Relaxed surfaces of CuAlCr4S8 (F-43m)

Miller indices refer to the conventional cell with roughly a = 10.0 Å. A slab's termination, or an adsorbate's site, needn't be the most stable one. Unless it was free, the lattice is the bulk crystal's, which may come from another functional.

A (110) slab with CO added as an adsorbate (4 Al, 1 C, 16 Cr, 4 Cu, 1 O and 32 S atoms), relaxed in r2SCAN with the first 28 atoms held:
58
Lattice="7.0325 0 0 0 9.9165 0 0 0 28.5481" pbc="T T F"
S 3.516 1.117 5.889
S 3.516 6.42 6.129
Cr 3.516 8.833 6.312
Al 3.516 2.494 7.646
S 1.669 3.816 7.668
S 5.363 3.816 7.668
S 1.845 8.53 7.826
S 5.187 8.53 7.826
Cr 1.938 6.141 7.868
Cr 5.094 6.141 7.868
Cu 0 9.659 8.179
S 0 6.14 9.343
Cr 0 3.718 9.426
S 3.516 6.285 9.518
S 3.516 1.188 9.605
S 0 1.365 9.63
Cr 3.516 8.668 9.551
Cr 1.726 1.29 11.25
Cr 5.306 1.29 11.25
S 1.628 3.654 11.222
S 5.404 3.654 11.222
Al 0 7.425 11.248
Cu 3.516 4.924 11.341
S 1.851 8.749 11.297
S 5.182 8.749 11.297
S 3.516 1.184 12.936
S 0 1.336 12.881
Cr 0 3.702 12.928
S 0 6.144 13.115
Cr 3.516 8.657 13.119
S 3.516 6.291 13.172
S 1.666 3.794 14.743
S 5.366 3.794 14.743
Cu 0 9.882 14.708
Al 3.516 2.472 14.795
Cr 1.794 6.243 14.806
Cr 5.239 6.243 14.806
S 1.888 8.608 14.825
S 5.145 8.608 14.825
S 0 6.16 16.437
S 3.516 6.296 16.441
S 0 1.347 16.518
Cr 0 3.731 16.479
Cr 3.516 8.663 16.613
S 3.516 1.181 16.689
Cr 1.586 1.215 18.161
Cr 5.447 1.215 18.16
S 1.695 3.612 18.185
S 5.338 3.612 18.185
Cu 3.516 5.047 18.349
Al 0 7.472 18.391
S 1.845 8.796 18.37
S 5.188 8.796 18.37
Cr 0 3.873 19.682
S 0 1.484 19.896
C 3.516 5.964 19.966
S 0.001 6.081 20.133
O 3.517 6.454 20.985

A (110) slab with CO added as an adsorbate (4 Al, 1 C, 16 Cr, 4 Cu, 1 O and 32 S atoms), relaxed in r2SCAN with the first 28 atoms held:
58
Lattice="7.0325 0 0 0 9.9165 0 0 0 28.5481" pbc="T T F"
S 3.516 1.117 5.889
S 3.516 6.42 6.129
Cr 3.516 8.833 6.312
Al 3.516 2.494 7.646
S 1.669 3.816 7.668
S 5.363 3.816 7.668
S 1.845 8.53 7.826
S 5.187 8.53 7.826
Cr 1.938 6.141 7.868
Cr 5.094 6.141 7.868
Cu 0 9.659 8.179
S 0 6.14 9.343
Cr 0 3.718 9.426
S 3.516 6.285 9.518
S 3.516 1.188 9.605
S 0 1.365 9.63
Cr 3.516 8.668 9.551
Cr 1.726 1.29 11.25
Cr 5.306 1.29 11.25
S 1.628 3.654 11.222
S 5.404 3.654 11.222
Al 0 7.425 11.248
Cu 3.516 4.924 11.341
S 1.851 8.749 11.297
S 5.182 8.749 11.297
S 3.516 1.184 12.936
S 0 1.336 12.881
Cr 0 3.702 12.928
S 0 6.141 13.109
Cr 3.516 8.66 13.117
S 3.516 6.293 13.165
Cu 0.001 9.882 14.705
Al 3.511 2.47 14.798
S 1.66 3.789 14.758
S 5.366 3.79 14.754
Cr 1.79 6.245 14.795
Cr 5.241 6.247 14.794
S 1.887 8.61 14.823
S 5.145 8.611 14.821
S 7.031 6.145 16.437
S 3.516 6.318 16.416
S 7.024 1.329 16.526
Cr 7.021 3.711 16.513
Cr 3.519 8.673 16.616
S 3.504 1.181 16.701
Cu 3.482 4.68 17.854
Cr 1.564 1.198 18.18
Cr 5.44 1.169 18.165
S 5.341 3.567 18.218
S 1.631 3.582 18.268
Al 0.021 7.452 18.383
S 1.855 8.787 18.374
S 5.193 8.762 18.367
Cr 6.937 3.837 19.826
S 7.008 1.416 19.917
S 0.055 6.097 20.151
C 5.592 3.969 21.359
O 4.82 4.095 22.173

A (110) slab with CO added as an adsorbate (4 Al, 1 C, 16 Cr, 4 Cu, 1 O and 32 S atoms), relaxed in r2SCAN with the first 28 atoms held:
58
Lattice="7.0325 0 0 0 9.9165 0 0 0 28.5481" pbc="T T F"
S 3.516 1.117 5.889
S 3.516 6.42 6.129
Cr 3.516 8.833 6.312
Al 3.516 2.494 7.646
S 1.669 3.816 7.668
S 5.363 3.816 7.668
S 1.845 8.53 7.826
S 5.187 8.53 7.826
Cr 1.938 6.141 7.868
Cr 5.094 6.141 7.868
Cu 0 9.659 8.179
S 0 6.14 9.343
Cr 0 3.718 9.426
S 3.516 6.285 9.518
S 3.516 1.188 9.605
S 0 1.365 9.63
Cr 3.516 8.668 9.551
Cr 1.726 1.29 11.25
Cr 5.306 1.29 11.25
S 1.628 3.654 11.222
S 5.404 3.654 11.222
Al 0 7.425 11.248
Cu 3.516 4.924 11.341
S 1.851 8.749 11.297
S 5.182 8.749 11.297
S 3.516 1.184 12.936
S 0 1.336 12.881
Cr 0 3.702 12.928
S 7.031 6.142 13.11
Cr 3.517 8.662 13.118
S 3.515 6.295 13.165
Cu 0.001 9.897 14.727
Al 3.516 2.474 14.791
S 1.665 3.794 14.754
S 5.371 3.79 14.755
Cr 1.788 6.252 14.793
Cr 5.241 6.251 14.793
S 1.885 8.614 14.819
S 5.146 8.618 14.825
S 7.028 6.142 16.439
S 3.515 6.33 16.412
Cr 0.009 3.698 16.503
S 0.052 1.32 16.572
Cr 3.508 8.682 16.611
S 3.522 1.185 16.69
Cu 3.514 4.719 17.871
Cr 5.453 1.188 18.169
S 1.669 3.6 18.243
S 5.349 3.573 18.217
Cr 1.676 1.204 18.285
Al 7.004 7.454 18.383
S 1.834 8.744 18.362
S 5.169 8.782 18.378
Cr 7.009 3.9 19.734
S 6.994 1.486 19.941
C 2.818 1.138 20.002
S 6.991 6.094 20.158
O 3.297 1.09 21.024

A (110) slab (4 Al, 16 Cr, 4 Cu and 32 S atoms), relaxed in r2SCAN with the first 28 atoms held:
56
Lattice="7.0325 0 0 0 9.9165 0 0 0 28.5481" pbc="T T F"
S 3.516 1.117 5.889
S 3.516 6.42 6.129
Cr 3.516 8.833 6.312
Al 3.516 2.494 7.646
S 1.669 3.816 7.668
S 5.363 3.816 7.668
S 1.845 8.53 7.826
S 5.187 8.53 7.826
Cr 1.938 6.141 7.868
Cr 5.094 6.141 7.868
Cu 0 9.659 8.179
S 0 6.14 9.343
Cr 0 3.718 9.426
S 3.516 6.285 9.518
S 3.516 1.188 9.605
S 0 1.365 9.63
Cr 3.516 8.668 9.551
Cr 1.726 1.29 11.25
Cr 5.306 1.29 11.25
S 1.628 3.654 11.222
S 5.404 3.654 11.222
Al 0 7.425 11.248
Cu 3.516 4.924 11.341
S 1.851 8.749 11.297
S 5.182 8.749 11.297
S 3.516 1.184 12.936
S 0 1.336 12.881
Cr 0 3.702 12.928
S 0 6.142 13.111
Cr 3.516 8.66 13.119
S 3.516 6.294 13.167
Cu 0 9.883 14.707
Al 3.516 2.468 14.798
S 1.665 3.792 14.75
S 5.367 3.792 14.75
Cr 1.79 6.249 14.797
Cr 5.242 6.249 14.797
S 1.888 8.614 14.825
S 5.145 8.614 14.825
S 0 6.148 16.441
S 3.516 6.325 16.418
S 0 1.328 16.53
Cr 0 3.711 16.497
Cr 3.516 8.679 16.622
S 3.516 1.183 16.704
Cu 3.516 4.703 17.868
Cr 1.578 1.184 18.18
Cr 5.454 1.184 18.18
S 1.671 3.574 18.222
S 5.361 3.574 18.222
Al 0 7.452 18.402
S 1.846 8.777 18.377
S 5.187 8.776 18.377
Cr 0 3.876 19.737
S 0 1.462 19.919
S 0.001 6.077 20.159

A (110) slab (4 Al, 16 Cr, 4 Cu and 32 S atoms), relaxed in HSE06+D4 with the first 28 atoms held:
56
Lattice="7.0325 0 0 0 9.9165 0 0 0 28.5481" pbc="T T F"
S 3.516 1.117 5.889
S 3.516 6.42 6.129
Cr 3.516 8.833 6.312
Al 3.516 2.494 7.646
S 1.669 3.816 7.668
S 5.363 3.816 7.668
S 1.845 8.53 7.826
S 5.187 8.53 7.826
Cr 1.938 6.141 7.868
Cr 5.094 6.141 7.868
Cu 0 9.659 8.179
S 0 6.14 9.343
Cr 0 3.718 9.426
S 3.516 6.285 9.518
S 3.516 1.188 9.605
S 0 1.365 9.63
Cr 3.516 8.668 9.551
Cr 1.726 1.29 11.25
Cr 5.306 1.29 11.25
S 1.628 3.654 11.222
S 5.404 3.654 11.222
Al 0 7.425 11.248
Cu 3.516 4.924 11.341
S 1.851 8.749 11.297
S 5.182 8.749 11.297
S 3.516 1.184 12.936
S 0 1.336 12.881
Cr 0 3.702 12.928
S 0 6.133 13.086
S 3.516 6.315 13.142
Cr 3.516 8.663 13.092
S 1.673 3.805 14.709
S 5.359 3.805 14.709
Cr 1.795 6.253 14.745
Cr 5.237 6.253 14.745
Cu 0 9.855 14.671
Al 3.516 2.487 14.76
S 1.894 8.598 14.776
S 5.138 8.598 14.776
S 3.516 6.338 16.346
Cr 0 3.713 16.424
S 0 6.138 16.362
S 0 1.347 16.458
Cr 3.516 8.674 16.535
S 3.516 1.175 16.627
Cu 3.516 4.713 17.801
Cr 1.581 1.188 18.09
Cr 5.451 1.188 18.09
S 1.665 3.562 18.125
S 5.367 3.562 18.125
Al 0 7.466 18.282
S 1.84 8.784 18.269
S 5.192 8.784 18.269
Cr 0 3.882 19.631
S 0 1.47 19.811
S 0 6.081 20.026

A (110) slab with CO added as an adsorbate (4 Al, 1 C, 16 Cr, 4 Cu, 1 O and 32 S atoms), relaxed in HSE06+D4 with the first 28 atoms held:
58
Lattice="7.0325 0 0 0 9.9165 0 0 0 28.5481" pbc="T T F"
S 3.516 1.117 5.889
S 3.516 6.42 6.129
Cr 3.516 8.833 6.312
Al 3.516 2.494 7.646
S 1.669 3.816 7.668
S 5.363 3.816 7.668
S 1.845 8.53 7.826
S 5.187 8.53 7.826
Cr 1.938 6.141 7.868
Cr 5.094 6.141 7.868
Cu 0 9.659 8.179
S 0 6.14 9.343
Cr 0 3.718 9.426
S 3.516 6.285 9.518
S 3.516 1.188 9.605
S 0 1.365 9.63
Cr 3.516 8.668 9.551
Cr 1.726 1.29 11.25
Cr 5.306 1.29 11.25
S 1.628 3.654 11.222
S 5.404 3.654 11.222
Al 0 7.425 11.248
Cu 3.516 4.924 11.341
S 1.851 8.749 11.297
S 5.182 8.749 11.297
S 3.516 1.184 12.936
S 0 1.336 12.881
Cr 0 3.702 12.928
S 0 6.136 13.089
S 3.516 6.311 13.145
Cr 3.516 8.66 13.091
S 1.673 3.81 14.702
S 5.359 3.81 14.702
Cu 0 9.851 14.67
Al 3.516 2.492 14.756
Cr 1.798 6.249 14.752
Cr 5.234 6.249 14.752
S 1.894 8.593 14.775
S 5.139 8.593 14.775
S 0 1.37 16.449
Cr 0 3.736 16.41
S 0 6.155 16.358
S 3.516 6.307 16.365
Cr 3.516 8.658 16.528
S 3.516 1.174 16.612
Cr 1.59 1.223 18.073
Cr 5.442 1.223 18.073
S 1.693 3.605 18.09
S 5.34 3.605 18.09
Cu 3.516 5.057 18.265
Al 0 7.489 18.272
S 1.839 8.807 18.263
S 5.193 8.807 18.263
Cr 0 3.882 19.578
S 0 1.493 19.789
C 3.516 6.016 19.896
S 0 6.091 20.004
O 3.517 6.533 20.891

A (110) slab with CO added as an adsorbate (4 Al, 1 C, 16 Cr, 4 Cu, 1 O and 32 S atoms), relaxed in HSE06+D4 with the first 28 atoms held:
58
Lattice="7.0325 0 0 0 9.9165 0 0 0 28.5481" pbc="T T F"
S 3.516 1.117 5.889
S 3.516 6.42 6.129
Cr 3.516 8.833 6.312
Al 3.516 2.494 7.646
S 1.669 3.816 7.668
S 5.363 3.816 7.668
S 1.845 8.53 7.826
S 5.187 8.53 7.826
Cr 1.938 6.141 7.868
Cr 5.094 6.141 7.868
Cu 0 9.659 8.179
S 0 6.14 9.343
Cr 0 3.718 9.426
S 3.516 6.285 9.518
S 3.516 1.188 9.605
S 0 1.365 9.63
Cr 3.516 8.668 9.551
Cr 1.726 1.29 11.25
Cr 5.306 1.29 11.25
S 1.628 3.654 11.222
S 5.404 3.654 11.222
Al 0 7.425 11.248
Cu 3.516 4.924 11.341
S 1.851 8.749 11.297
S 5.182 8.749 11.297
S 3.516 1.184 12.936
S 0 1.336 12.881
Cr 0 3.702 12.928
S 7.032 6.133 13.086
S 3.515 6.316 13.14
Cr 3.516 8.665 13.091
S 1.674 3.809 14.712
S 5.363 3.806 14.712
Cr 1.795 6.257 14.743
Cr 5.236 6.256 14.743
Cu 7.032 9.866 14.686
Al 3.517 2.493 14.754
S 1.892 8.6 14.772
S 5.137 8.603 14.777
S 3.515 6.343 16.343
Cr 0.009 3.702 16.428
S 7.029 6.134 16.359
S 0.053 1.342 16.487
Cr 3.509 8.679 16.53
S 3.524 1.18 16.617
Cu 3.516 4.727 17.805
Cr 5.461 1.192 18.071
S 1.665 3.587 18.146
S 5.358 3.56 18.121
Cr 1.664 1.208 18.176
Al 7.008 7.468 18.267
S 1.832 8.755 18.263
S 5.178 8.792 18.272
Cr 7.011 3.903 19.63
S 6.999 1.489 19.832
C 2.815 1.125 19.907
S 6.993 6.096 20.028
O 3.307 1.071 20.913

A (100) slab (8 Al, 32 Cr, 8 Cu and 64 S atoms), relaxed in r2SCAN with the first 58 atoms held:
112
Lattice="7.0325 0 0 0 14.065 0 0 0 34.113" pbc="T T F"
Cu 3.516 3.516 12.098
Cu 3.516 10.549 12.098
S 0 1.657 13.276
S 0 5.376 13.276
S 0 8.689 13.276
S 0 12.408 13.276
Cr 1.804 0 13.365
Cr 5.228 0 13.365
S 3.516 1.64 13.417
S 3.516 5.393 13.417
Cr 1.804 7.033 13.365
Cr 5.228 7.033 13.365
S 3.516 8.672 13.417
S 3.516 12.425 13.417
Al 0 3.516 14.577
Al 0 10.549 14.577
S 1.876 0 15.738
S 5.156 0 15.738
S 1.876 7.033 15.738
S 5.156 7.033 15.738
Cr 3.516 1.712 15.79
Cr 3.516 5.321 15.79
Cr 3.516 8.745 15.79
Cr 3.516 12.353 15.79
S 1.86 3.516 15.879
S 5.173 3.516 15.879
S 1.86 10.549 15.879
S 5.173 10.549 15.879
Cu 0 0 17.057
Cu 0 7.033 17.057
S 3.516 1.86 18.234
S 3.516 5.173 18.234
S 3.516 8.892 18.234
S 3.516 12.205 18.234
Cr 1.712 3.516 18.323
Cr 5.321 3.516 18.323
Cr 1.712 10.549 18.323
Cr 5.321 10.549 18.323
S 0 1.876 18.375
S 0 5.156 18.375
S 0 8.909 18.375
S 0 12.189 18.375
Al 3.516 0 19.536
Al 3.516 7.033 19.536
Cr 0 1.804 20.748
S 1.64 3.516 20.696
S 5.393 3.516 20.696
Cr 0 5.228 20.748
Cr 0 8.837 20.748
S 1.64 10.549 20.696
S 5.393 10.549 20.696
Cr 0 12.261 20.748
S 1.657 0 20.837
S 5.376 0 20.837
S 1.657 7.033 20.837
S 5.376 7.033 20.837
Cu 3.516 3.516 22.015
Cu 3.516 10.549 22.015
S 3.516 5.183 8.246
S 3.516 8.882 8.246
Cu 0 0 8.301
S 3.516 1.911 8.258
S 3.516 12.154 8.258
S 0 2.08 8.386
S 0 11.985 8.386
S 0 5.154 8.482
S 0 8.911 8.482
Cr 1.787 3.595 8.575
Cr 5.246 3.595 8.575
Cr 1.787 10.47 8.575
Cr 5.246 10.47 8.575
Al 3.516 0 9.477
Al 3.516 7.033 9.532
Cr 0 1.818 10.844
Cr 0 5.258 10.848
Cr 0 8.807 10.848
Cr 0 12.247 10.844
S 1.665 0 10.887
S 5.367 0 10.887
S 1.631 3.533 10.858
S 5.401 3.533 10.858
S 1.672 7.033 10.921
S 5.36 7.033 10.921
S 1.631 10.532 10.858
S 5.401 10.532 10.858
S 0 1.666 23.196
S 0 5.36 23.235
S 3.516 5.394 23.247
S 0 8.705 23.235
S 3.516 8.671 23.247
S 0 12.399 23.196
Cr 1.788 0 23.271
Cr 5.245 0 23.271
S 3.516 1.626 23.259
Cr 1.819 7.033 23.255
Cr 5.214 7.033 23.255
S 3.516 12.439 23.259
Al 0 3.474 24.622
Al 0 10.592 24.622
Cu 0 7.033 25.412
Cr 3.516 1.709 25.548
Cr 3.516 5.173 25.522
Cr 3.516 8.892 25.522
Cr 3.516 12.356 25.548
S 1.911 0 25.641
S 5.122 0 25.641
S 2.059 7.033 25.745
S 4.974 7.033 25.745
S 1.883 3.492 25.863
S 5.149 3.492 25.863
S 1.883 10.573 25.863
S 5.149 10.573 25.863

A (311) slab (8 Al, 32 Cr, 8 Cu and 64 S atoms), relaxed in r2SCAN with the first 40 atoms held:
112
Lattice="12.157 0 0 -4.0208 13.4567 0 0 0 26.998" pbc="T T F"
Cu 6.079 5.513 11.287
Cu 4.068 12.241 11.287
S 5.005 1.515 11.556
S 2.995 8.243 11.556
S 11.084 1.621 11.729
S 10.121 4.8 11.723
S 3.918 4.858 11.688
S 9.073 8.349 11.729
S 8.11 11.529 11.723
S 1.907 11.586 11.688
Cr 0.043 3.697 12.399
Cr -1.967 10.426 12.399
S 8.204 2.496 13.136
S 2.02 2.577 13.086
S 1.075 5.72 13.083
S 6.194 9.225 13.136
S 0.01 9.306 13.086
S -0.935 12.448 13.083
S 7.154 5.843 13.285
S 5.144 12.572 13.285
Al 6.067 1.845 13.535
Al 4.056 8.573 13.535
Cr 10.113 1.188 13.938
Cr 3.011 4.587 13.862
Cr 9.09 4.635 13.941
Cr 8.102 7.916 13.938
Cr 1.001 11.315 13.862
Cr 7.079 11.363 13.941
Cu 2.01 0.622 14.285
Cu 0 7.35 14.285
S 11.084 3.352 14.554
S 9.073 10.081 14.554
S 5.005 3.458 14.727
S 4.042 6.638 14.721
S 9.996 6.696 14.686
S 2.995 10.187 14.727
S 2.032 13.366 14.721
S 7.986 13.424 14.686
Cr 6.122 5.535 15.397
Cr 4.111 12.263 15.397
S 6.193 5.55 7.115
S 4.183 12.278 7.115
S 7.182 2.183 7.305
S 5.172 8.912 7.305
Cr 9.009 0.855 8.053
Cr 7.985 4.296 8.053
Cr 6.999 7.584 8.053
Cr 5.975 11.025 8.053
S 9.073 6.414 8.493
S 7.063 13.142 8.493
S 9.867 2.983 8.581
Al 4.638 5.085 8.623
S 7.856 9.712 8.581
Al 2.627 11.813 8.623
S 4.042 2.977 8.713
S 2.986 6.528 8.733
S 2.032 9.705 8.713
S 0.976 13.256 8.733
Cu -0.339 3.569 9
Cu -2.349 10.297 9
Cr 6.051 1.848 9.381
Cr 4.04 8.577 9.381
S 2.099 0.648 10.094
S 8.055 0.738 10.14
S 7.121 3.868 10.138
S 0.089 7.376 10.094
S 6.045 7.466 10.14
S 5.111 10.597 10.138
S 1.179 4.034 10.34
S -0.832 10.763 10.34
Al -0.004 0.011 10.454
Al -2.015 6.739 10.454
Cr 3.042 2.726 10.904
Cr 9.086 2.749 10.88
Cr 2.011 6.148 10.907
Cr 1.031 9.455 10.904
Cr 7.076 9.477 10.88
Cr 0 12.876 10.907
S 9.217 0.795 16.124
S 2.098 4.333 16.135
S 8.121 4.475 16.127
S 7.206 7.524 16.124
S 0.088 11.062 16.135
S 6.111 11.204 16.127
S 3.126 0.968 16.207
S 1.116 7.696 16.207
Al -0.064 3.668 16.597
Al -2.075 10.397 16.597
Cr 9.244 6.476 16.824
Cr 7.234 13.205 16.824
Cu 7.929 2.414 16.857
Cr 4.023 3.101 16.894
Cr 3.042 6.414 16.9
Cu 5.918 9.142 16.857
Cr 2.013 9.829 16.894
Cr 1.031 13.143 16.9
S 4.995 5.185 17.514
S 2.984 11.913 17.514
S 5.956 1.821 17.673
S 3.945 8.549 17.673
S -0.049 1.745 17.812
S -1.102 5.284 17.816
S -2.059 8.473 17.812
S -3.112 12.013 17.816
Cr 2.033 0.634 18.178
Cr 0.022 7.363 18.178
S 2.993 2.662 19.068
S 1.944 6.21 19.073
S 0.983 9.39 19.069
S -0.066 12.938 19.073
Cr 4.784 1.469 19.54
Cr 2.774 8.198 19.54

A (111) slab (4 Al, 16 Cr, 4 Cu and 32 S atoms), relaxed in r2SCAN with the first 22 atoms held:
56
Lattice="7.0325 0 0 0 12.157 0 0 0 24.9824" pbc="T T F"
S 3.516 6.057 10.607
S 0 12.136 10.607
S 3.516 0.103 10.674
S 1.876 2.945 10.68
S 5.156 2.945 10.68
S 0 6.182 10.674
S 1.64 9.024 10.68
S 5.393 9.024 10.68
Cu 0 4.021 11.442
Cu 3.516 10.099 11.442
Cr 3.516 1.997 12.106
Cr 0 8.076 12.106
Al 3.516 6.043 12.876
Al 0 12.122 12.876
S 1.86 1.026 13.629
S 5.173 1.026 13.629
S 3.516 3.906 13.641
S 1.657 7.105 13.629
S 5.376 7.105 13.629
S 0 9.984 13.641
S 0 4.011 13.736
S 3.516 10.089 13.736
S 0 1.881 7.922
S 1.852 5.094 7.897
S 5.181 5.094 7.897
S 3.516 7.959 7.922
S 1.665 11.172 7.897
S 5.368 11.172 7.897
S 3.516 2.003 7.989
S 0 8.082 7.989
Al 0 4.029 8.401
Al 3.516 10.107 8.401
Cr 1.792 1.002 9.25
Cr 5.241 1.002 9.25
Cr 3.516 4.002 9.25
Cr 1.724 7.08 9.25
Cr 5.308 7.08 9.25
Cr 0 10.08 9.25
Cr 1.767 2.991 15.025
Cr 5.265 2.991 15.025
Cr 0 6.046 15.037
Cr 1.749 9.07 15.025
Cr 5.283 9.07 15.025
Cr 3.516 12.125 15.037
S 3.516 1.992 16.322
S 0 8.071 16.322
S 0 2.151 16.447
S 1.697 4.974 16.423
S 5.335 4.974 16.423
S 3.516 8.23 16.447
S 1.819 11.052 16.423
S 5.213 11.052 16.423
Cu 0 0.012 16.753
Cu 3.516 6.09 16.753
Cr 0 4.081 17.612
Cr 3.516 10.159 17.612

A (100) slab (4 Al, 16 Cr, 4 Cu and 32 S atoms, net moment 0.6 μB), relaxed in r2SCAN with the first 28 atoms held:
56
Lattice="7.0325 0 0 0 7.0325 0 0 0 32.9353" pbc="T T F"
S 1.86 3.516 12.098
S 5.173 3.516 12.098
S 1.876 0 12.239
S 5.156 0 12.239
Cr 3.516 1.712 12.187
Cr 3.516 5.321 12.187
Al 0 3.516 13.4
Cr 1.804 0 14.612
Cr 5.228 0 14.612
S 3.516 1.64 14.56
S 3.516 5.393 14.56
S 0 1.657 14.701
S 0 5.376 14.701
Cu 3.516 3.516 15.879
S 1.657 0 17.057
S 5.376 0 17.057
Cr 0 1.804 17.146
Cr 0 5.228 17.146
S 1.64 3.516 17.197
S 5.393 3.516 17.197
Al 3.516 0 18.358
S 0 1.876 19.519
S 0 5.156 19.519
Cr 1.712 3.516 19.57
Cr 5.321 3.516 19.57
S 3.516 1.86 19.659
S 3.516 5.173 19.659
Cu 0 0 20.837
S 1.617 0 7.091
S 5.416 0 7.091
S 1.594 3.516 7.303
S 5.439 3.516 7.303
Cr 0 1.769 7.421
Cr 0 5.263 7.421
Al 3.516 0 8.305
S 3.516 1.844 9.739
S 0 1.887 9.697
Cr 1.732 3.516 9.654
Cr 5.3 3.516 9.654
S 0 5.146 9.697
S 3.516 5.189 9.739
Cu 0 0 10.952
S 1.876 0 22.069
S 5.156 0 22.069
Cr 3.516 1.685 22.069
S 1.849 3.516 22.068
S 5.183 3.516 22.068
Cr 3.516 5.347 22.069
Al 0 3.516 23.462
Cu 3.516 3.516 24.113
Cr 1.696 0 24.37
Cr 5.337 0 24.37
S 3.516 1.475 24.599
S 3.516 5.557 24.599
S 0 1.646 24.722
S 0 5.386 24.722

A (211) slab (6 Al, 24 Cr, 6 Cu and 48 S atoms, net moment 0.5 μB), relaxed in r2SCAN with the first 35 atoms held:
84
Lattice="7.0325 0 0 0 17.2094 0 0 0 28.4143" pbc="T T F"
S 0 4.94 11.325
S 1.876 16.416 12.141
S 5.156 16.416 12.141
Cr 1.712 3.57 12.228
Cr 5.321 3.57 12.228
S 1.657 7.893 12.256
S 5.376 7.893 12.256
S 3.516 2.165 13.109
S 0 2.26 13.215
Cr 0 6.367 13.223
S 0 10.604 13.226
Al 0 12.874 13.218
Cr 3.516 15.047 13.17
Cu 0 17.176 13.218
S 3.516 10.671 13.351
S 1.64 4.938 14.167
S 5.393 4.938 14.167
Cr 1.804 9.301 14.254
Cr 5.228 9.301 14.254
S 1.86 13.624 14.282
S 5.173 13.624 14.282
S 0 7.896 15.136
Al 3.516 1.395 15.245
Cr 0 3.568 15.196
Cu 3.516 5.697 15.245
S 3.516 7.991 15.241
Cr 3.516 12.098 15.249
S 3.516 16.335 15.253
S 0 16.402 15.377
S 1.876 10.669 16.193
S 5.156 10.669 16.193
S 1.657 2.145 16.308
S 5.376 2.145 16.308
Cr 1.712 15.032 16.28
Cr 5.321 15.032 16.28
S 3.516 10.604 7.114
S 0 10.703 7.297
Al 3.516 12.557 8.151
S 1.649 13.678 8.177
S 5.384 13.678 8.177
Cr 1.778 9.481 8.28
Cr 5.255 9.481 8.28
S 3.516 7.937 8.999
S 0 8.152 9.035
Cr 0 12.225 9.152
S 0 16.351 9.196
S 3.516 16.439 9.29
Cu 0 6.167 9.654
S 1.632 10.76 10.174
S 5.4 10.76 10.174
Cr 1.793 15.076 10.151
Cr 5.24 15.076 10.151
S 1.831 2.163 10.27
S 5.201 2.163 10.27
Al 0 0.949 10.453
Cr 3.516 0.68 11.142
Al 3.516 7.105 11.109
S 0 13.654 11.105
S 3.516 4.88 11.208
Cr 0 9.341 11.166
Cu 3.516 11.496 11.205
S 3.516 13.756 11.199
Cu 0 11.564 16.834
S 3.516 13.661 17.115
Cr 3.516 9.206 17.167
Cr 0 0.689 17.298
S 0 4.912 17.272
S 3.516 4.896 17.333
Al 0 7.228 17.326
S 0 13.699 17.317
Cr 1.734 3.576 18.263
Cr 5.298 3.576 18.263
S 1.674 16.43 18.264
S 5.358 16.43 18.264
S 1.878 7.957 18.401
S 5.155 7.957 18.401
Cu 3.516 0.156 18.922
Cr 3.516 6.361 19.079
Cr 0 15.126 19.062
S 0 2.211 19.169
S 3.516 2.296 19.333
S 1.838 5.059 20.22
S 5.194 5.059 20.22
Cr 3.516 3.835 20.941

A (310) slab (8 Al, 32 Cr, 8 Cu and 64 S atoms), relaxed in r2SCAN with the first 50 atoms held:
112
Lattice="9.9165 0 0 0 15.7252 0 0 0 28.6143" pbc="T T F"
S 1.318 8.596 11.843
S 6.136 0.741 11.858
Cu 4.958 4.718 11.948
Cr 3.691 8.628 11.907
Al 2.479 12.58 11.948
Cr 3.691 0.807 11.99
S 6.136 8.694 12.039
S 1.318 0.839 12.054
S 8.739 3.236 12.689
Cr 6.225 11.049 12.714
S 8.598 11.113 12.682
S 3.64 3.039 12.788
Cr 1.267 3.104 12.755
S 3.781 10.917 12.78
S 1.178 5.458 13.43
S 6.277 13.314 13.415
Al 7.437 1.573 13.521
Cu 0 9.435 13.521
Cr 8.65 13.346 13.48
Cr 8.65 5.524 13.562
S 6.277 5.557 13.627
S 1.178 13.412 13.612
Cr 1.267 0.041 14.287
S 3.64 0.106 14.254
Cr 6.225 7.821 14.328
S 3.781 7.953 14.262
S 8.598 7.757 14.36
S 8.739 15.634 14.353
S 1.318 2.306 14.988
S 6.136 10.176 15.003
Cr 3.691 2.338 15.052
Al 2.479 6.29 15.093
Cr 3.691 10.242 15.135
Cu 4.958 14.153 15.093
S 6.136 2.404 15.184
S 1.318 10.274 15.199
S 8.598 4.823 15.827
S 8.739 12.671 15.834
S 3.781 4.627 15.925
Cr 6.225 4.759 15.859
Cr 1.267 12.539 15.9
S 3.64 12.474 15.933
S 6.277 7.023 16.56
Cr 8.65 7.056 16.625
S 1.178 14.894 16.575
Cu 0 3.145 16.666
Al 7.437 11.008 16.666
Cr 8.65 14.96 16.707
S 1.178 7.122 16.757
S 6.277 14.992 16.772
S 1.062 2.26 7.143
S 6.327 2.395 7.366
Cr 8.745 2.419 7.496
S 8.411 4.609 7.917
S 3.741 4.8 7.885
Cr 6.078 4.66 8.193
S 6.125 7.029 8.63
Al 2.47 3.052 8.673
Cu 0.196 5.531 8.772
S 1.436 7.249 8.814
Cr 3.777 6.916 8.956
S 8.722 9.551 9.447
S 3.513 9.225 9.479
S 3.78 1.468 9.609
S 8.487 1.657 9.619
Cr 6.097 1.768 9.624
Cr 1.162 9.431 9.744
Cu 4.958 10.54 10.227
S 1.216 11.76 10.225
S 6.254 3.926 10.345
Al 7.418 7.891 10.281
Cr 8.604 3.916 10.383
S 1.165 3.991 10.407
S 6.439 12.008 10.357
Cr 8.78 11.705 10.497
Cu 9.629 0.157 10.751
S 3.798 14.21 11.11
S 8.733 6.221 11.176
Cr 1.282 6.34 11.172
S 3.637 6.38 11.174
S 8.566 14.009 11.151
Cr 6.157 14.116 11.31
Cr 1.192 9.541 17.336
S 8.581 1.475 17.436
S 3.767 1.597 17.379
S 3.589 9.572 17.438
Cr 6.206 1.534 17.489
S 8.75 9.36 17.473
Cu 4.64 7.688 17.861
S 6.152 3.874 18.121
S 1.36 11.727 18.132
Cr 3.749 11.88 18.124
Cr 3.721 3.845 18.235
S 1.353 3.875 18.257
S 6.138 11.81 18.342
Al 2.467 15.649 18.367
Cr 6.219 14.188 18.89
Cr 1.188 6.022 18.999
S 3.571 6.139 19.001
S 8.77 6.325 18.967
S 8.573 14.281 18.965
S 3.805 14.011 19.155
Cr 8.671 0.836 19.637
S 6.311 0.687 19.692
Al 7.463 4.694 19.918
S 1.148 0.754 19.98
Cr 1.229 3.102 20.4
S 3.604 3.072 20.457
S 8.769 2.989 20.684
Cr 3.864 5.234 21.075
S 1.458 5.348 21.234
S 6.073 5.503 21.451
